Relaxed surfaces of SePt2Ba6 (C2/m)

Miller indices refer to the conventional cell with roughly a = 7.9 Å, b = 13.7 Å, c = 8.0 Å, beta = 109.4°. A slab's termination, or an adsorbate's site, needn't be the most stable one. Unless it was free, the lattice is the bulk crystal's, which may come from another functional.

A (001) slab (12 Ba, 4 Pt and 2 Se atoms), relaxed in r2SCAN+rVV10:
18
Lattice="8.0065 0 0 3.9793 6.9476 0 0 0 26.7388" pbc="T T F"
Ba 1.999 1.233 7.906
Ba 5.991 3.477 7.91
Ba 9.922 5.826 7.906
Pt 4.646 1.193 9.539
Pt 8.642 3.51 9.539
Se 4.626 5.832 9.643
Ba 7.248 1.308 11.302
Ba 3.243 3.394 11.295
Ba 7.429 5.821 11.295
Ba 4.488 1.246 15.444
Ba 8.674 3.673 15.444
Ba 4.669 5.758 15.437
Se 7.291 1.234 17.096
Pt 3.275 3.557 17.199
Pt 7.271 5.873 17.199
Ba 1.995 1.241 18.833
Ba 5.926 3.59 18.829
Ba 9.918 5.834 18.833
